Relaxed structures from a DFT study of ZnEt2 adsorbed on TiN(111), with a full layer of NH in the places of the next N

They can include metastable forms and reference structures, such as a clean host or a free molecule. Learned potentials proposed many of the starting structures, and made any amorphous part.

A slab (C4H29N76O19Ti76Zn), relaxed in r2SCAN+rVV10 with the first 76 atoms held:
205
Lattice="13.0203 0 0 -6.5102 11.2759 0 0 0 34" pbc="T T F"
O 1.713 0.198 5
O 6.853 0.791 5
O 11.992 1.385 5
O 4.112 1.978 5
O 9.251 2.572 5
O 1.371 3.165 5
O 6.51 3.759 5
O -1.371 4.352 5
O 3.769 4.946 5
O 8.909 5.539 5
O 1.028 6.133 5
O 6.168 6.726 5
O -1.713 7.319 5
O 3.426 7.913 5
O -4.454 8.506 5
O 0.685 9.1 5
O 5.825 9.693 5
O -2.056 10.287 5
O 3.084 10.88 5
Ti 3.426 0.396 5.95
Ti 8.566 0.989 5.95
Ti 0.685 1.583 5.95
Ti 5.825 2.176 5.95
Ti 10.964 2.769 5.95
Ti 3.084 3.363 5.95
Ti 8.223 3.957 5.95
Ti 0.343 4.55 5.95
Ti 5.482 5.143 5.95
Ti -2.398 5.737 5.95
Ti 2.741 6.33 5.95
Ti 7.881 6.924 5.95
Ti 0 7.517 5.95
Ti 5.14 8.111 5.95
Ti -2.741 8.704 5.95
Ti 2.398 9.298 5.95
Ti -5.482 9.891 5.95
Ti -0.343 10.485 5.95
Ti 4.797 11.078 5.95
N 0 0 7.17
N 5.14 0.594 7.17
N 10.279 1.187 7.17
N 2.398 1.78 7.17
N 7.538 2.374 7.17
N -0.343 2.967 7.17
N 4.797 3.561 7.17
N 9.937 4.154 7.17
N 2.056 4.748 7.17
N 7.195 5.341 7.17
N -0.685 5.935 7.17
N 4.454 6.528 7.17
N -3.426 7.122 7.17
N 1.713 7.715 7.17
N 6.853 8.309 7.17
N -1.028 8.902 7.17
N 4.112 9.495 7.17
N -3.769 10.089 7.17
N 1.371 10.682 7.17
Ti 1.713 0.198 8.389
Ti 6.853 0.791 8.389
Ti 11.992 1.385 8.389
Ti 4.112 1.978 8.389
Ti 9.251 2.572 8.389
Ti 1.371 3.165 8.389
Ti 6.51 3.759 8.389
Ti -1.371 4.352 8.389
Ti 3.769 4.946 8.389
Ti 8.909 5.539 8.389
Ti 1.028 6.133 8.389
Ti 6.168 6.726 8.389
Ti -1.713 7.319 8.389
Ti 3.426 7.913 8.389
Ti -4.454 8.506 8.389
Ti 0.685 9.1 8.389
Ti 5.825 9.693 8.389
Ti -2.056 10.287 8.389
Ti 3.084 10.88 8.389
N 3.427 0.396 9.61
N 8.567 0.989 9.61
N 0.686 1.583 9.609
N 5.826 2.176 9.609
N 10.965 2.77 9.61
N 3.085 3.363 9.609
N 8.225 3.957 9.61
N 0.343 4.55 9.61
N 5.483 5.143 9.609
N -2.398 5.737 9.611
N 2.741 6.331 9.609
N 7.882 6.924 9.61
N 0 7.517 9.61
N 5.14 8.111 9.609
N -2.74 8.704 9.61
N 2.399 9.298 9.609
N -5.482 9.892 9.61
N -0.342 10.485 9.61
N 4.798 11.079 9.609
Ti 0.001 0.002 10.832
Ti 5.141 0.594 10.831
Ti 10.282 1.187 10.831
Ti 2.4 1.781 10.831
Ti 7.541 2.373 10.832
Ti -0.34 2.967 10.831
Ti 4.799 3.56 10.829
Ti 9.938 4.155 10.834
Ti 2.059 4.748 10.83
Ti 7.197 5.34 10.831
Ti -0.683 5.935 10.834
Ti 4.457 6.529 10.828
Ti -3.425 7.121 10.835
Ti 1.716 7.716 10.831
Ti 6.854 8.31 10.83
Ti -1.026 8.903 10.833
Ti 4.114 9.497 10.83
Ti -3.768 10.089 10.831
Ti 1.373 10.683 10.832
N 4.113 1.978 12.05
N 1.372 3.164 12.05
N 3.77 4.945 12.047
N 1.029 6.133 12.049
N 6.167 6.726 12.047
N 3.427 7.913 12.048
N 5.825 9.694 12.05
N 1.714 0.197 12.051
N 6.854 0.792 12.051
N 11.993 1.384 12.051
N 9.251 2.572 12.052
N 6.511 3.759 12.05
N -1.369 4.353 12.052
N 8.91 5.538 12.053
N -1.712 7.319 12.054
N -4.455 8.508 12.05
N 0.687 9.1 12.05
N -2.056 10.287 12.05
N 3.085 10.881 12.051
Ti 3.428 0.396 13.282
Ti 8.568 0.992 13.285
Ti 0.687 1.58 13.284
Ti 5.826 2.178 13.283
Ti 10.969 2.768 13.279
Ti 3.085 3.361 13.28
Ti 8.225 3.961 13.289
Ti 0.347 4.547 13.281
Ti 5.479 5.144 13.279
Ti -2.395 5.737 13.293
Ti 2.74 6.33 13.279
Ti 7.878 6.924 13.278
Ti 0.002 7.521 13.284
Ti 5.137 8.11 13.278
Ti -2.738 8.706 13.284
Ti 2.398 9.299 13.282
Ti -5.481 9.888 13.286
Ti -0.34 10.489 13.281
Ti 4.797 11.077 13.284
N -3.424 7.125 14.349
N 5.141 0.594 14.354
N 10.281 1.187 14.355
N 2.4 1.779 14.354
N 7.539 2.375 14.357
N -0.34 2.966 14.355
N 4.797 3.562 14.354
N 9.939 4.154 14.357
N 2.058 4.747 14.35
N 7.193 5.344 14.354
N -0.684 5.932 14.352
N 4.454 6.528 14.353
N 1.715 7.714 14.354
N 6.851 8.306 14.351
N -1.027 8.905 14.354
N 4.112 9.494 14.354
N -3.768 10.087 14.357
N 1.372 10.683 14.354
N -6.509 11.274 14.355
H 5.145 0.594 15.369
H 10.285 1.183 15.369
H 2.405 1.783 15.368
H 7.54 2.376 15.371
H -0.334 2.96 15.37
H 4.8 3.563 15.368
H 9.953 4.114 15.371
H 2.096 4.751 15.363
H 7.157 5.351 15.368
H -0.608 5.944 15.363
H 4.455 6.526 15.367
H -3.492 7.117 15.36
H 1.751 7.706 15.368
H 6.82 8.292 15.364
H -1.026 8.929 15.368
H 4.115 9.489 15.368
H -3.767 10.1 15.371
H 1.375 10.676 15.369
H -6.508 11.271 15.37
H 8.862 5.487 16.67
H 0.067 7.607 16.716
H 0.655 5.114 16.937
H 8.279 7.974 16.937
Zn -2.048 6.534 17.519
C 9.099 6.046 17.581
C -0.178 7.026 17.613
C 0.785 5.838 17.747
H 1.834 6.154 17.725
H 7.09 6.924 17.698
C 8.14 7.235 17.732
H 8.954 5.345 18.412
H -0.044 7.709 18.459
H 0.631 5.298 18.684
H 8.29 7.757 18.68

A slab (C4H29N76O19Ti76Zn), relaxed in r2SCAN+rVV10 with the first 76 atoms held:
205
Lattice="13.0203 0 0 -6.5102 11.2759 0 0 0 34" pbc="T T F"
O 1.713 0.198 5
O 6.853 0.791 5
O 11.992 1.385 5
O 4.112 1.978 5
O 9.251 2.572 5
O 1.371 3.165 5
O 6.51 3.759 5
O -1.371 4.352 5
O 3.769 4.946 5
O 8.909 5.539 5
O 1.028 6.133 5
O 6.168 6.726 5
O -1.713 7.319 5
O 3.426 7.913 5
O -4.454 8.506 5
O 0.685 9.1 5
O 5.825 9.693 5
O -2.056 10.287 5
O 3.084 10.88 5
Ti 3.426 0.396 5.95
Ti 8.566 0.989 5.95
Ti 0.685 1.583 5.95
Ti 5.825 2.176 5.95
Ti 10.964 2.769 5.95
Ti 3.084 3.363 5.95
Ti 8.223 3.957 5.95
Ti 0.343 4.55 5.95
Ti 5.482 5.143 5.95
Ti -2.398 5.737 5.95
Ti 2.741 6.33 5.95
Ti 7.881 6.924 5.95
Ti 0 7.517 5.95
Ti 5.14 8.111 5.95
Ti -2.741 8.704 5.95
Ti 2.398 9.298 5.95
Ti -5.482 9.891 5.95
Ti -0.343 10.485 5.95
Ti 4.797 11.078 5.95
N 0 0 7.17
N 5.14 0.594 7.17
N 10.279 1.187 7.17
N 2.398 1.78 7.17
N 7.538 2.374 7.17
N -0.343 2.967 7.17
N 4.797 3.561 7.17
N 9.937 4.154 7.17
N 2.056 4.748 7.17
N 7.195 5.341 7.17
N -0.685 5.935 7.17
N 4.454 6.528 7.17
N -3.426 7.122 7.17
N 1.713 7.715 7.17
N 6.853 8.309 7.17
N -1.028 8.902 7.17
N 4.112 9.495 7.17
N -3.769 10.089 7.17
N 1.371 10.682 7.17
Ti 1.713 0.198 8.389
Ti 6.853 0.791 8.389
Ti 11.992 1.385 8.389
Ti 4.112 1.978 8.389
Ti 9.251 2.572 8.389
Ti 1.371 3.165 8.389
Ti 6.51 3.759 8.389
Ti -1.371 4.352 8.389
Ti 3.769 4.946 8.389
Ti 8.909 5.539 8.389
Ti 1.028 6.133 8.389
Ti 6.168 6.726 8.389
Ti -1.713 7.319 8.389
Ti 3.426 7.913 8.389
Ti -4.454 8.506 8.389
Ti 0.685 9.1 8.389
Ti 5.825 9.693 8.389
Ti -2.056 10.287 8.389
Ti 3.084 10.88 8.389
N 3.427 0.396 9.61
N 8.566 0.989 9.61
N 0.686 1.583 9.609
N 5.826 2.176 9.611
N 10.965 2.77 9.61
N 3.085 3.363 9.61
N 8.224 3.956 9.61
N 0.344 4.55 9.609
N 5.483 5.144 9.61
N -2.397 5.737 9.609
N 2.742 6.33 9.61
N 7.881 6.924 9.609
N 0.001 7.518 9.609
N 5.14 8.111 9.609
N -2.74 8.705 9.609
N 2.399 9.298 9.61
N -5.482 9.891 9.609
N -0.342 10.485 9.61
N 4.798 11.078 9.61
Ti 0.003 0 10.831
Ti 5.142 0.594 10.834
Ti 10.282 1.188 10.831
Ti 2.401 1.781 10.831
Ti 7.54 2.375 10.835
Ti -0.339 2.967 10.832
Ti 4.799 3.562 10.834
Ti 9.94 4.155 10.829
Ti 2.058 4.748 10.831
Ti 7.197 5.342 10.831
Ti -0.682 5.935 10.83
Ti 4.456 6.528 10.832
Ti -3.425 7.121 10.828
Ti 1.715 7.715 10.832
Ti 6.854 8.309 10.83
Ti -1.026 8.902 10.831
Ti 4.114 9.496 10.831
Ti -3.768 10.088 10.83
Ti 1.373 10.683 10.833
N 1.713 0.198 12.05
N -1.369 4.352 12.05
N 8.91 5.54 12.047
N -1.712 7.32 12.048
N -4.454 8.506 12.047
N -2.055 10.286 12.049
N 6.853 0.791 12.053
N 11.993 1.385 12.051
N 4.113 1.978 12.052
N 9.254 2.572 12.05
N 1.371 3.165 12.051
N 6.51 3.759 12.053
N 3.77 4.946 12.052
N 1.029 6.132 12.051
N 6.168 6.726 12.05
N 3.428 7.912 12.051
N 0.686 9.099 12.05
N 5.825 9.693 12.05
N 3.086 10.88 12.05
Ti 3.423 0.395 13.282
Ti 8.568 0.987 13.284
Ti 0.684 1.583 13.284
Ti 5.825 2.175 13.292
Ti 10.963 2.772 13.286
Ti 3.083 3.362 13.28
Ti 8.226 3.961 13.278
Ti 0.343 4.551 13.284
Ti 5.487 5.142 13.289
Ti -2.396 5.741 13.278
Ti 2.745 6.329 13.285
Ti 7.884 6.928 13.278
Ti 0.003 7.518 13.282
Ti 5.142 8.11 13.284
Ti -2.739 8.706 13.278
Ti 2.402 9.295 13.281
Ti -5.483 9.892 13.28
Ti -0.339 10.482 13.283
Ti 4.797 11.078 13.282
N 7.542 2.37 14.348
N 0 0 14.354
N 5.138 0.594 14.352
N 10.279 1.187 14.357
N 2.398 1.78 14.355
N -0.343 2.968 14.355
N 4.797 3.56 14.357
N 9.938 4.157 14.351
N 2.057 4.747 14.355
N 7.201 5.342 14.354
N -0.685 5.936 14.354
N 4.457 6.527 14.357
N -3.425 7.123 14.353
N 1.715 7.714 14.354
N 6.856 8.309 14.354
N -1.028 8.902 14.354
N 4.113 9.495 14.354
N -3.769 10.088 14.35
N 1.374 10.681 14.354
H 5.121 0.525 15.363
H 10.296 1.179 15.371
H 2.396 1.778 15.37
H 7.574 2.431 15.359
H -0.34 2.968 15.37
H 4.767 3.567 15.371
H 9.946 4.191 15.364
H 2.058 4.745 15.37
H 7.23 5.372 15.367
H -0.685 5.935 15.368
H 4.463 6.526 15.371
H -3.421 7.123 15.367
H 1.714 7.714 15.369
H 6.861 8.305 15.368
H -1.046 8.873 15.368
H 4.118 9.492 15.369
H -3.775 10.053 15.364
H 1.399 10.668 15.369
H -6.503 11.27 15.368
H 6.538 3.824 16.692
H -0.321 10.377 16.734
H 8.974 3.031 16.92
H -2.761 11.165 16.931
Zn 6.358 1.471 17.531
C 6.909 3.326 17.595
C -0.699 10.891 17.625
C 8.425 3.529 17.724
H 8.702 4.589 17.691
H -2.486 9.621 17.73
C -2.214 10.683 17.748
H 6.397 3.807 18.437
H -0.19 10.428 18.478
H 8.807 3.127 18.666
H -2.605 11.099 18.679

A slab (C4H29N76O19Ti76Zn), relaxed in r2SCAN+rVV10 with the first 76 atoms held:
205
Lattice="13.0203 0 0 -6.5102 11.2759 0 0 0 34" pbc="T T F"
O 1.713 0.198 5
O 6.853 0.791 5
O 11.992 1.385 5
O 4.112 1.978 5
O 9.251 2.572 5
O 1.371 3.165 5
O 6.51 3.759 5
O -1.371 4.352 5
O 3.769 4.946 5
O 8.909 5.539 5
O 1.028 6.133 5
O 6.168 6.726 5
O -1.713 7.319 5
O 3.426 7.913 5
O -4.454 8.506 5
O 0.685 9.1 5
O 5.825 9.693 5
O -2.056 10.287 5
O 3.084 10.88 5
Ti 3.426 0.396 5.95
Ti 8.566 0.989 5.95
Ti 0.685 1.583 5.95
Ti 5.825 2.176 5.95
Ti 10.964 2.769 5.95
Ti 3.084 3.363 5.95
Ti 8.223 3.957 5.95
Ti 0.343 4.55 5.95
Ti 5.482 5.143 5.95
Ti -2.398 5.737 5.95
Ti 2.741 6.33 5.95
Ti 7.881 6.924 5.95
Ti 0 7.517 5.95
Ti 5.14 8.111 5.95
Ti -2.741 8.704 5.95
Ti 2.398 9.298 5.95
Ti -5.482 9.891 5.95
Ti -0.343 10.485 5.95
Ti 4.797 11.078 5.95
N 0 0 7.17
N 5.14 0.594 7.17
N 10.279 1.187 7.17
N 2.398 1.78 7.17
N 7.538 2.374 7.17
N -0.343 2.967 7.17
N 4.797 3.561 7.17
N 9.937 4.154 7.17
N 2.056 4.748 7.17
N 7.195 5.341 7.17
N -0.685 5.935 7.17
N 4.454 6.528 7.17
N -3.426 7.122 7.17
N 1.713 7.715 7.17
N 6.853 8.309 7.17
N -1.028 8.902 7.17
N 4.112 9.495 7.17
N -3.769 10.089 7.17
N 1.371 10.682 7.17
Ti 1.713 0.198 8.389
Ti 6.853 0.791 8.389
Ti 11.992 1.385 8.389
Ti 4.112 1.978 8.389
Ti 9.251 2.572 8.389
Ti 1.371 3.165 8.389
Ti 6.51 3.759 8.389
Ti -1.371 4.352 8.389
Ti 3.769 4.946 8.389
Ti 8.909 5.539 8.389
Ti 1.028 6.133 8.389
Ti 6.168 6.726 8.389
Ti -1.713 7.319 8.389
Ti 3.426 7.913 8.389
Ti -4.454 8.506 8.389
Ti 0.685 9.1 8.389
Ti 5.825 9.693 8.389
Ti -2.056 10.287 8.389
Ti 3.084 10.88 8.389
N 3.427 0.396 9.609
N 8.567 0.989 9.61
N 0.685 1.583 9.609
N 5.826 2.176 9.61
N 10.965 2.77 9.61
N 3.084 3.363 9.609
N 8.224 3.957 9.61
N 0.343 4.55 9.609
N 5.483 5.144 9.609
N -2.398 5.737 9.61
N 2.742 6.331 9.61
N 7.882 6.924 9.61
N 0.001 7.517 9.61
N 5.14 8.111 9.61
N -2.74 8.705 9.609
N 2.399 9.298 9.61
N -5.482 9.892 9.61
N -0.342 10.485 9.609
N 4.798 11.078 9.61
Ti 0.001 0.001 10.832
Ti 5.141 0.593 10.832
Ti 10.281 1.187 10.831
Ti 2.4 1.78 10.83
Ti 7.539 2.373 10.831
Ti -0.341 2.968 10.833
Ti 4.799 3.561 10.831
Ti 9.939 4.155 10.832
Ti 2.058 4.748 10.829
Ti 7.197 5.342 10.833
Ti -0.683 5.935 10.833
Ti 4.455 6.53 10.831
Ti -3.424 7.123 10.831
Ti 1.716 7.716 10.831
Ti 6.854 8.31 10.831
Ti -1.025 8.903 10.831
Ti 4.113 9.496 10.833
Ti -3.768 10.09 10.831
Ti 1.373 10.682 10.831
N 4.112 1.978 12.05
N 9.252 2.571 12.05
N 1.371 3.166 12.049
N 6.51 3.757 12.05
N 3.769 4.946 12.049
N 1.029 6.133 12.05
N -1.712 7.319 12.05
N -4.454 8.507 12.049
N -2.055 10.288 12.05
N 1.714 0.198 12.05
N 6.853 0.791 12.05
N 11.992 1.384 12.051
N -1.371 4.352 12.053
N 8.911 5.54 12.051
N 6.167 6.727 12.05
N 3.427 7.913 12.052
N 0.686 9.1 12.051
N 5.825 9.693 12.051
N 3.085 10.88 12.051
Ti 3.427 0.398 13.284
Ti 8.568 0.988 13.28
Ti 0.687 1.581 13.281
Ti 5.825 2.179 13.287
Ti 10.967 2.769 13.286
Ti 3.081 3.364 13.28
Ti 8.222 3.955 13.279
Ti 0.342 4.55 13.282
Ti 5.481 5.143 13.281
Ti -2.398 5.736 13.288
Ti 2.739 6.33 13.283
Ti 7.883 6.926 13.283
Ti -0.001 7.519 13.283
Ti 5.141 8.109 13.287
Ti -2.738 8.709 13.276
Ti 2.4 9.297 13.284
Ti -5.48 9.892 13.282
Ti -0.341 10.487 13.283
Ti 4.798 11.078 13.285
N 7.198 5.339 14.34
N 0.001 -0.001 14.355
N 5.14 0.594 14.356
N 10.279 1.187 14.356
N 2.399 1.781 14.354
N 7.54 2.374 14.355
N -0.342 2.967 14.355
N 4.795 3.561 14.352
N 9.932 4.154 14.355
N 2.055 4.747 14.355
N -0.685 5.936 14.352
N 4.456 6.526 14.356
N -3.43 7.124 14.351
N 1.713 7.714 14.355
N 6.855 8.307 14.357
N -1.029 8.902 14.355
N 4.113 9.495 14.356
N -3.768 10.089 14.354
N 1.371 10.683 14.355
H 0.006 -0.001 15.369
H 5.143 0.594 15.37
H 10.284 1.183 15.371
H 2.403 1.782 15.369
H 7.556 2.345 15.369
H -0.316 2.956 15.369
H 4.776 3.566 15.366
H 9.912 4.132 15.37
H 2.056 4.744 15.37
H 7.18 5.358 15.352
H -0.655 5.928 15.365
H 4.445 6.514 15.371
H -3.364 7.166 15.362
H 1.714 7.711 15.37
H 6.861 8.321 15.371
H -1.017 8.909 15.369
H 4.116 9.49 15.37
H -3.76 10.089 15.368
H 1.375 10.679 15.369
H 6.509 3.936 16.764
H -1.623 4.367 16.759
H 6.369 6.486 16.894
H -1.962 6.87 16.897
Zn 8.763 6.031 17.55
C 6.269 4.468 17.689
C -1.532 4.906 17.706
C 6.834 5.895 17.692
C -2.332 6.215 17.694
H 5.177 4.461 17.787
H -0.462 5.083 17.867
H 6.668 3.873 18.514
H -1.865 4.23 18.497
H 6.558 6.397 18.627
H -2.153 6.762 18.629

A slab (C4H29N76O19Ti76Zn), relaxed in rev-vdW-DF2 with the first 76 atoms held:
205
Lattice="13.0385 0 0 -6.5193 11.2917 0 0 0 34.0476" pbc="T T F"
O 1.715 0.198 5.007
O 6.863 0.792 5.007
O 12.009 1.387 5.007
O 4.118 1.981 5.007
O 9.264 2.576 5.007
O 1.373 3.169 5.007
O 6.519 3.764 5.007
O -1.373 4.358 5.007
O 3.774 4.953 5.007
O 8.921 5.547 5.007
O 1.029 6.142 5.007
O 6.177 6.735 5.007
O -1.715 7.329 5.007
O 3.431 7.924 5.007
O -4.46 8.518 5.007
O 0.686 9.113 5.007
O 5.833 9.707 5.007
O -2.059 10.301 5.007
O 3.088 10.895 5.007
Ti 3.431 0.397 5.958
Ti 8.578 0.99 5.958
Ti 0.686 1.585 5.958
Ti 5.833 2.179 5.958
Ti 10.979 2.773 5.958
Ti 3.088 3.368 5.958
Ti 8.234 3.962 5.958
Ti 0.344 4.556 5.958
Ti 5.49 5.15 5.958
Ti -2.401 5.745 5.958
Ti 2.745 6.339 5.958
Ti 7.892 6.934 5.958
Ti 0 7.527 5.958
Ti 5.147 8.122 5.958
Ti -2.745 8.716 5.958
Ti 2.401 9.311 5.958
Ti -5.49 9.905 5.958
Ti -0.344 10.5 5.958
Ti 4.804 11.094 5.958
N 0 0 7.18
N 5.147 0.595 7.18
N 10.293 1.189 7.18
N 2.401 1.782 7.18
N 7.549 2.377 7.18
N -0.344 2.971 7.18
N 4.804 3.566 7.18
N 9.951 4.16 7.18
N 2.059 4.755 7.18
N 7.205 5.348 7.18
N -0.686 5.943 7.18
N 4.46 6.537 7.18
N -3.431 7.132 7.18
N 1.715 7.726 7.18
N 6.863 8.321 7.18
N -1.029 8.915 7.18
N 4.118 9.508 7.18
N -3.774 10.103 7.18
N 1.373 10.697 7.18
Ti 1.715 0.198 8.401
Ti 6.863 0.792 8.401
Ti 12.009 1.387 8.401
Ti 4.118 1.981 8.401
Ti 9.264 2.576 8.401
Ti 1.373 3.169 8.401
Ti 6.519 3.764 8.401
Ti -1.373 4.358 8.401
Ti 3.774 4.953 8.401
Ti 8.921 5.547 8.401
Ti 1.029 6.142 8.401
Ti 6.177 6.735 8.401
Ti -1.715 7.329 8.401
Ti 3.431 7.924 8.401
Ti -4.46 8.518 8.401
Ti 0.686 9.113 8.401
Ti 5.833 9.707 8.401
Ti -2.059 10.301 8.401
Ti 3.088 10.895 8.401
N 3.432 0.397 9.623
N 8.578 0.991 9.623
N 0.687 1.585 9.623
N 5.834 2.179 9.623
N 10.98 2.773 9.623
N 3.089 3.368 9.623
N 8.235 3.962 9.623
N 0.344 4.556 9.623
N 5.49 5.151 9.623
N -2.401 5.745 9.622
N 2.746 6.339 9.623
N 7.892 6.934 9.622
N 0.001 7.528 9.622
N 5.147 8.122 9.623
N -2.744 8.717 9.622
N 2.402 9.311 9.623
N -5.489 9.905 9.622
N -0.342 10.5 9.623
N 4.804 11.094 9.623
Ti 0.002 0 10.847
Ti 5.148 0.595 10.849
Ti 10.296 1.189 10.848
Ti 2.403 1.784 10.848
Ti -0.341 2.972 10.848
Ti 4.805 3.567 10.848
Ti 9.953 4.161 10.847
Ti 2.06 4.755 10.848
Ti 7.207 5.35 10.847
Ti -0.684 5.943 10.846
Ti 4.462 6.538 10.848
Ti -3.43 7.131 10.845
Ti 1.717 7.726 10.848
Ti 6.863 8.321 10.847
Ti -1.028 8.914 10.847
Ti 4.119 9.509 10.847
Ti -3.773 10.103 10.847
Ti 1.375 10.697 10.848
Ti 7.55 2.378 10.85
N 1.715 0.198 12.066
N 6.863 0.792 12.068
N 12.01 1.387 12.067
N 4.118 1.981 12.067
N 9.266 2.575 12.067
N 1.373 3.17 12.067
N 6.519 3.765 12.067
N -1.371 4.358 12.066
N 3.775 4.952 12.068
N 8.922 5.548 12.064
N 1.03 6.14 12.067
N 6.177 6.735 12.066
N -1.714 7.33 12.064
N 3.433 7.923 12.067
N -4.46 8.518 12.065
N 0.687 9.112 12.066
N 5.834 9.706 12.066
N -2.058 10.301 12.066
N 3.089 10.895 12.066
Ti 3.429 0.395 13.298
Ti 8.579 0.989 13.301
Ti 0.685 1.585 13.299
Ti 5.832 2.179 13.301
Ti 10.979 2.775 13.302
Ti 3.088 3.367 13.298
Ti 8.237 3.965 13.295
Ti 0.344 4.557 13.299
Ti 5.494 5.15 13.301
Ti -2.399 5.748 13.294
Ti 2.748 6.338 13.3
Ti 7.895 6.936 13.295
Ti 0.003 7.528 13.296
Ti 5.149 8.121 13.299
Ti -2.743 8.718 13.295
Ti 2.405 9.308 13.296
Ti -5.49 9.906 13.297
Ti -0.341 10.498 13.299
Ti 4.805 11.092 13.296
N 0 -0.001 14.38
N 5.146 0.595 14.376
N 10.293 1.188 14.383
N 2.402 1.782 14.382
N 7.55 2.375 14.373
N -0.344 2.971 14.382
N 4.806 3.564 14.383
N 9.951 4.163 14.376
N 2.06 4.753 14.382
N 7.209 5.348 14.38
N -0.686 5.944 14.38
N 4.463 6.536 14.382
N -3.429 7.132 14.38
N 1.717 7.725 14.38
N 6.865 8.32 14.38
N -1.029 8.914 14.379
N 4.118 9.508 14.38
N -3.774 10.102 14.377
N 1.374 10.696 14.382
H 5.137 0.558 15.398
H 10.316 1.172 15.406
H 2.397 1.783 15.406
H 7.561 2.417 15.394
H -0.342 2.972 15.406
H 4.795 3.576 15.407
H 9.957 4.187 15.399
H 2.06 4.753 15.405
H 7.225 5.369 15.404
H -0.686 5.943 15.404
H 4.467 6.536 15.406
H -3.426 7.133 15.404
H 1.717 7.723 15.404
H 6.869 8.318 15.404
H -1.04 8.884 15.402
H 4.123 9.505 15.404
H -3.777 10.081 15.4
H 1.393 10.674 15.405
H -6.514 11.287 15.404
H 9.199 2.735 16.921
H -0.428 10.347 16.855
H 3.713 0.028 17.039
H 6.839 3.759 16.976
Zn 6.48 1.377 17.744
C 7.24 3.175 17.823
C 8.778 3.213 17.82
H 9.163 4.248 17.845
H -2.674 9.743 17.838
C -0.778 10.862 17.766
C -2.311 10.786 17.866
H -0.318 10.325 18.614
H 9.202 2.691 18.691
H 6.852 3.66 18.735
H -2.682 11.231 18.802
